Relaxed structures: amorphous Al48Si27Y25 oxide

A learned potential made each cell by melting and quenching, and DFT then relaxed it at 0 K.

A cell of the glass, with its volume free (Al18O62Si10Y10), relaxed in r2SCAN+rVV10:
100
Lattice="10.8052 0 0 0 10.8052 0 0 0 10.8052" pbc="T T T"
O 4.741 3.26 0.193
Al 1.418 0.933 0.289
O 7.481 3.326 0.4
O 0.657 10.192 0.445
O 0.708 4.919 0.494
Al 4.752 4.989 0.472
O 8.1 6.378 0.581
O 5.922 1.159 0.723
O 6.921 9.44 0.7
O 3.228 5.827 0.795
O 0.909 7.78 0.832
Al 7.464 4.941 1.304
Y 10.097 6.6 1.598
O 3.871 10.48 1.58
Y 9.279 2.305 1.722
Y 2.756 8.581 1.74
O 1.888 1.545 1.83
Al 1.952 5.108 1.757
O 5.842 5.139 1.758
O 9.264 8.648 1.913
Al 10.606 9.77 1.924
Y 4.294 1.656 2.196
O 8.867 4.536 2.27
Al 7.579 8.988 2.344
O 2.637 3.732 2.603
O 9.797 0.353 2.676
O 6.833 7.547 2.937
O 1.061 5.991 2.972
O 4.1 7.628 3.023
Si 1.573 2.57 3.084
O 1.164 9.473 3.08
O 0.042 3.05 3.192
O 7.326 10.15 3.71
Si 5.478 7.386 3.763
O 8.231 2.009 3.907
O 5.466 1.26 4.079
Al 8.811 0.295 4.191
O 2.175 1.826 4.373
Y 9.089 4.219 4.442
O 10.019 8.729 4.607
Si 0.789 9.006 4.572
O 6.712 3.949 4.702
Al 1.004 6.085 4.71
O 5.385 6.099 4.699
Al 5.575 10.4 4.8
Al 6.738 2.199 4.871
O 5.509 8.546 4.998
O 10.086 6.149 5.09
O 1.68 7.718 5.072
O 3.791 10.336 5.301
Al 2.447 0.59 5.523
Si 5.533 4.747 5.502
O 4.109 3.982 5.597
O 1.565 4.718 5.628
O 1.099 10.205 5.651
O 9.385 0.281 5.838
Al 9.54 7.62 5.935
O 7.9 7.594 6.319
O 9.403 3.676 6.398
O 6.37 10.341 6.439
Y 3.489 8.305 6.498
Al 6.568 8.59 6.526
O 6.739 2.052 6.61
Si 2.947 4.689 6.566
O 3.422 6.205 6.876
Al 10.442 10.197 6.857
O 6.046 4.947 7.022
O 2.136 1.187 7.173
O 10.443 8.459 7.242
Y 0.513 3.095 7.291
O 5.455 7.849 7.679
Al 6.198 0.794 7.791
O 2.509 3.817 7.815
Y 7.856 3.644 7.883
O 2.422 9.515 8.115
Al 5.848 6.211 8.232
Si 2.876 0.287 8.322
O 4.497 0.352 8.264
O 9.309 2.113 8.488
O 10.64 10.743 8.592
O 10.716 4.406 8.794
O 7.498 5.878 8.788
O 6.405 2.221 9.074
O 6.776 10.367 9.079
O 1.771 6.462 9.266
Si 9.868 1.068 9.516
Y 0.554 8.613 9.515
O 4.826 5.868 9.667
O 8.714 8.65 9.674
Si 0.535 5.479 9.757
Al 8.454 6.895 9.78
O 2.627 0.747 9.867
O 10.184 6.644 9.858
Al 3.311 6.736 10.032
Si 7.819 9.879 10.208
O 3.602 8.384 10.466
Y 4.862 10.188 10.457
O 8.787 0.364 10.555
O 10.787 1.868 10.633
Si 6.156 2.488 10.64

A cell of the glass, with its volume free (Al19O64Si11Y9), relaxed in r2SCAN+rVV10:
103
Lattice="10.8606 0 0 0 10.8606 0 0 0 10.8606" pbc="T T T"
O 10.765 3.222 0.014
Al 6.754 6.406 0.024
O 9.646 9.17 0.141
Si 7.705 1.582 0.242
Y 2.081 3.507 0.239
O 4.824 6.451 0.424
Al 4.756 8.284 0.389
O 4.459 10.082 0.377
O 10.646 0.697 0.634
Al 9.672 7.432 0.621
O 7.55 0.074 0.843
Si 1.974 6.847 1.216
O 0.388 7.124 1.217
O 2.892 8.222 1.174
O 3.01 1.246 1.321
O 8.216 2.678 1.318
Al 2.882 10.207 1.3
Al 9.916 3.047 1.502
Al 8.614 9.742 1.523
O 6.838 5.504 1.595
Si 10.77 0.468 2.242
O 8.843 8.031 2.203
O 5.448 8.265 2.154
O 2.084 3.347 2.435
O 9.838 4.536 2.448
O 1.307 10.488 2.439
Al 8.08 4.859 2.582
O 2.468 6.058 2.578
Y 4.815 6.124 2.633
Si 3.214 2.164 2.65
O 10.548 1.982 2.821
O 4.646 2.876 2.802
O 9.517 10.502 2.804
O 3.713 9.985 3.113
Si 4.99 9.018 3.528
Y 0.943 4.762 3.676
Si 9.18 7.575 3.756
O 7.548 3.801 3.89
O 8.287 6.228 3.898
Al 2.142 10.318 4.031
O 2.831 1.359 4.064
O 10.737 7.07 4.069
O 6.18 9.818 4.28
O 4.615 7.706 4.451
O 1.996 8.656 4.516
O 5.838 5.49 4.573
Y 5.452 3.19 4.743
Y 9.157 2.466 4.818
O 8.787 8.666 4.84
Si 1.065 7.57 5.116
O 0.921 0.172 5.19
O 0.634 3.183 5.161
Al 7.629 5.131 5.17
Al 1.632 1.783 5.315
O 3.432 4.151 5.278
O 1.754 6.114 5.472
Al 7.263 9.254 5.527
O 6.965 2.036 5.695
Al 5.418 6.783 5.803
O 9.15 4.48 5.853
Si 2.945 5.275 6.296
O 6.497 7.99 6.513
O 0.389 8.131 6.478
O 9.478 1.44 6.603
O 6.753 5.37 6.73
O 7.986 10.159 6.827
Y 10.246 10.34 6.791
O 2.356 1.865 6.927
O 4.078 6.29 6.878
Al 9.659 4.524 7.536
Y 7.526 1.334 7.627
O 2.334 4.69 7.699
Al 1.522 3.159 7.822
O 10.433 6.017 7.888
Si 10.81 7.535 7.969
O 2.443 10.08 8.041
O 10.694 3.248 8.129
O 5.882 3.25 8.137
Si 6.797 4.625 8.172
O 9.651 8.586 8.326
Al 2.669 0.897 8.415
O 8.265 4.104 8.467
Y 7.403 8.626 8.583
O 10.689 0.341 8.861
O 1.261 7.829 8.904
O 6.543 10.559 8.944
O 4.249 1.135 9.13
Si 2.383 8.986 9.229
O 1.729 2.144 9.316
O 6.197 5.652 9.268
Y 3.84 5.936 9.35
Al 10.43 2.063 9.509
Al 5.006 2.684 9.535
O 3.76 8.207 9.517
O 8.632 1.705 9.761
O 3.944 3.862 10.093
Al 5.412 0.157 10.153
Al 10.851 10.266 10.325
O 6.417 8.172 10.477
O 1.75 9.888 10.506
O 6.123 1.827 10.635
O 8.524 6.562 10.581
O 2.19 5.765 10.846

A cell of the glass, with its volume free (Al19O62Si10Y9), relaxed in r2SCAN+rVV10:
100
Lattice="10.6604 0 0 0 10.6604 0 0 0 10.6604" pbc="T T T"
O 9.482 7.952 0.011
O 4.604 2.729 0.08
O 1.557 7.071 0.063
Si 5.588 7.569 0.069
O 2.02 2.05 0.25
Al 2.68 5.705 0.339
Si 0.783 3.106 0.537
O 4.74 8.865 0.559
O 1.474 4.541 0.979
Y 10.238 0.095 1.148
Al 3.515 1.968 1.226
O 7.214 3.056 1.249
O 6.137 6.659 1.302
Y 2.533 8.729 1.448
Al 5.505 10.415 1.361
O 3.822 0.293 1.553
O 10.405 2.406 1.557
O 3.582 6.587 1.571
Si 9.555 7.773 1.674
O 8.274 0.523 1.765
O 9.372 6.153 1.813
O 0.195 8.646 2.083
Si 7.47 1.779 2.284
O 8.316 8.513 2.42
Y 7.501 5.085 2.503
O 5.955 1.267 2.569
O 3.448 2.681 2.798
Al 4.898 6.574 2.824
O 5.839 9.437 2.848
O 5.189 4.804 3.149
O 0.276 0.766 3.317
Al 10.318 2.431 3.426
O 8.367 2.544 3.446
O 0.632 3.842 3.434
O 2.464 9.836 3.376
Si 7.073 8.601 3.461
O 1.028 6.471 3.59
O 6.629 7.014 3.712
Si 4.106 3.77 3.821
Y 4.246 0.559 3.953
O 4.072 7.501 4.123
Si 1.31 5.017 4.229
Si 1.258 10.513 4.221
O 2.924 4.704 4.444
O 7.99 4.857 4.635
Al 0.598 7.689 4.759
O 4.79 2.758 4.889
O 7.518 9.09 4.949
O 0.44 9.403 4.995
O 2.122 0.913 5.172
Al 8.297 3.225 5.155
O 9.983 2.644 5.29
Si 3.544 7.657 5.618
O 5.572 0.345 5.697
O 9.868 7.227 5.71
O 0.757 4.987 5.805
Y 7.719 6.746 5.805
O 1.964 7.33 5.855
O 3.646 9.196 6.221
Al 5.623 2.036 6.289
O 7.329 2.374 6.288
Al 6.574 9.709 6.361
Al 0.026 3.601 6.596
O 4.12 6.471 6.652
Al 1.605 1.342 6.763
O 6.105 8.083 6.877
O 1.668 3.073 7.239
O 0.032 1.057 7.432
O 6.702 5.474 7.426
Y 2.197 5.676 7.409
Al 10.148 7.717 7.356
O 9.211 3.947 7.487
O 4.711 2.401 7.683
Al 5.479 6.702 7.76
Si 3.396 9.577 7.821
O 7.334 10.471 7.822
O 8.513 7.639 7.854
O 2.374 0.26 7.985
Y 8.669 1.605 8.117
O 0.227 9.066 8.128
Al 7.801 4.546 8.443
O 0.448 6.613 8.43
O 2.767 8.242 8.483
O 4.757 9.991 8.514
Al 0.481 10.631 8.851
Y 3.216 2.808 8.98
O 7.254 3.025 9.17
Al 6.321 10.047 9.198
O 2.911 4.954 9.381
Al 1.236 8.168 9.356
O 5.085 6.729 9.46
Al 8.229 7.461 9.525
O 8.266 5.696 9.727
O 9.753 0.573 9.765
O -0.001 3.526 9.851
O 6.856 8.473 9.999
O 1.288 9.746 10.339
Y 10.406 5.611 10.408
O 6.274 0.561 10.533
Al 6.306 2.412 10.49

A cell of the glass, with its volume free (Al18O62Si10Y10), relaxed in r2SCAN+rVV10:
100
Lattice="10.7714 0 0 0 10.7714 0 0 0 10.7714" pbc="T T T"
O 1.972 5.176 0.129
O 0.131 10.354 0.101
Y 5.391 10.491 0.148
O 4.805 8.151 0.219
O 2.076 8.33 0.357
O 10.545 3.637 0.533
O 7.392 9.5 0.759
O 7.453 6.802 0.961
O 2.048 2.342 1.124
Si 6.393 5.551 1.12
Si 3.499 8.426 1.148
Al 8.879 3.741 1.204
Al 1.352 3.973 1.213
O 5.451 1.501 1.371
O 7.119 4.146 1.513
Y 1.548 0.1 1.665
O 8.718 1.95 1.7
O 3.619 9.936 1.678
Si 7.459 8.232 1.758
O 3.349 7.306 2.355
O 5.511 5.891 2.452
O 9.514 4.676 2.69
O 9.884 10.595 2.657
O 1.444 4.648 2.842
O 8.704 8.392 2.757
O 6.241 8.378 2.876
Si 9.361 1.281 3.046
O 1.241 9.248 3.2
O 0.346 6.985 3.293
Y 5.785 2.022 3.353
Si 0.088 5.364 3.408
Al 4.887 7.386 3.447
Al 10.293 8.818 3.377
Al 2.112 7.79 3.621
O 10.537 2.154 3.657
O 4.483 3.707 3.843
Al 5.766 4.907 3.941
O 7.126 3.863 4.025
O 8.03 1.159 4.111
O 5.521 10.715 4.135
O 3.799 8.652 4.269
Al 8.688 4.517 4.418
O 8.579 6.226 4.487
Y 7.495 9.553 4.52
O 2.899 0.397 4.76
Si 4.159 10.145 4.821
O 10.662 4.639 4.892
O 5.212 6.302 4.87
O 2.323 6.634 4.962
Y 2.891 4.416 5.062
O 9.743 9.072 5.073
Al 10.766 2.802 5.29
O 1.752 2.747 5.592
Si 7.838 1.862 5.681
O 8.945 3.077 5.674
O 6.282 2.205 5.817
Al 1.863 1.044 6.048
Al 8.25 6.84 6.017
O 6.994 8.123 5.964
O 0.087 1.186 6.246
O 4.593 9.92 6.374
Si 2.418 7.084 6.548
O 8.234 0.638 6.634
Al 5.732 6.927 6.62
Al 10.466 8.691 6.614
O 7.129 5.672 6.695
O 1.44 8.365 6.763
O 4.023 3.887 6.882
O 9.701 7.123 7.022
O 3.96 7.248 6.953
Al 5.326 2.733 7.219
O 1.689 5.764 7.275
O 2.411 0.172 7.496
Al 9.752 0.709 7.53
Si 4.03 10.636 7.708
O 10.248 9.844 7.915
O 4.751 1.254 7.958
Al 0.056 6.133 8.015
O 6.28 3.558 8.389
O 6.037 7.135 8.428
O 9.974 4.712 8.456
Y 7.443 5.276 8.802
Y 3.219 4.57 8.855
O 4.211 9.532 8.909
O 9.784 1.629 9.007
Al 4.624 7.772 9.19
Y 1.302 9.644 9.237
O 1.464 2.939 9.319
O 3.244 6.733 9.343
O 0.492 7.265 9.296
Al 10.197 3.308 9.537
O 6.938 0.844 9.95
O 3.915 2.875 10.059
O 8.396 3.661 10.216
O 2.587 0.49 10.265
Si 2.506 2.103 10.297
Al 1.798 6.776 10.328
Y 6.191 2.825 10.482
O 5.721 5.226 10.474
Y 8.849 0.346 10.77

A cell of the glass, with its volume free (Al18O64Si11Y10), relaxed in r2SCAN+rVV10:
103
Lattice="10.8745 0 0 0 10.8745 0 0 0 10.8745" pbc="T T T"
Si 8.721 1.549 0.038
O 2.659 8.185 0.02
O 9.153 8.177 0.075
Y 3.5 4.652 0.252
O 5.128 6.184 0.28
O 7.353 2.176 0.623
O 9.502 5.575 0.785
Al 0.769 2.257 0.856
Y 10.711 9.931 0.881
O 4.276 1.244 1.047
O 10.036 1.643 0.969
O 1.759 0.776 1.085
Al 7.679 8.88 1.099
Y 7.172 5.207 1.185
O 2.01 5.964 1.341
Al 5.838 1.949 1.436
Si 1.975 7.596 1.357
O 0.424 7.892 1.574
O 5.546 3.67 1.688
O 6.076 9.54 1.79
O 7.388 7.319 2.005
Y 4.961 7.626 1.987
O 0.979 3.442 2.126
Al 3.045 0.801 2.301
Y 0.043 5.609 2.342
O 8.839 9.603 2.326
O 3.359 4.241 2.633
O 2.886 8.175 2.564
O 5.499 5.791 3.013
O 0.289 10.472 2.974
O 6.122 1.298 3.062
Si 4.924 4.327 3.1
Al 5.618 10.492 3.164
Si 2.086 3.478 3.315
O 8.142 5.157 3.336
O 3.798 10.458 3.331
Al 8.162 6.938 3.547
O 2.634 1.975 3.649
Si 9.699 10.242 3.563
O 9.957 6.978 3.832
O 8.956 0.599 4.236
O 9.835 3.482 4.165
O 4.607 8.039 4.327
Al 2.973 8.921 4.287
O 5.128 3.43 4.376
O 1.487 4.499 4.402
O 6.444 9.932 4.568
Al 6.211 2.11 4.653
O 1.429 8.08 4.744
Si 8.386 4.373 4.782
O 7.305 7.631 4.895
O 9.782 9.213 4.872
O 7.771 2.798 5.036
Si 10.758 7.87 5
Al 9.47 1.976 5.063
Si 5.931 8.506 5.106
Al 0.188 4.012 5.492
O 0.518 2.155 5.606
O 7.087 5.052 5.667
O 9.553 5.087 5.749
O 5.466 1.141 5.888
O 3.206 9.866 5.881
Y 3.175 1.332 5.994
O 10.235 7.386 6.473
Y 8.384 8.834 6.645
O 5.71 8.701 6.702
O 9.369 1.862 6.922
O 3.792 3.208 6.987
Al 0.215 1.291 7.141
O 0.542 4.639 7.148
O 0.242 10.441 7.086
Si 7.216 5.396 7.226
Al 4.14 9.379 7.294
Al 10.041 5.794 7.421
Al 6.009 0.686 7.512
O 7.592 6.938 7.574
O 1.768 1.662 7.919
O 8.418 4.468 7.878
O 6.541 2.332 8.04
O 5.818 5.076 8.033
O 7.339 10.503 7.953
O 4.39 0.134 8.099
Al 8.315 2.716 8.063
Al 5.112 3.446 8.122
Y 2.136 3.898 8.332
O 1.189 8.26 8.414
O 3.938 8.15 8.502
Si 0.259 9.56 8.457
O 9.5 9.216 8.57
O 10.102 6.301 9.11
Y 5.854 7.148 9.231
Al 2.493 7.505 9.256
O 2.728 5.753 9.36
Al 8.054 9.791 9.426
O 9.07 2.243 9.521
O 4.185 3.136 9.59
O 0.755 10.489 9.725
Y 2.846 1.042 9.874
O 7.628 6.138 10.167
O 6.817 8.844 10.244
O 1.687 2.957 10.406
Si 9.187 6.613 10.386
O 8.559 10.793 10.763
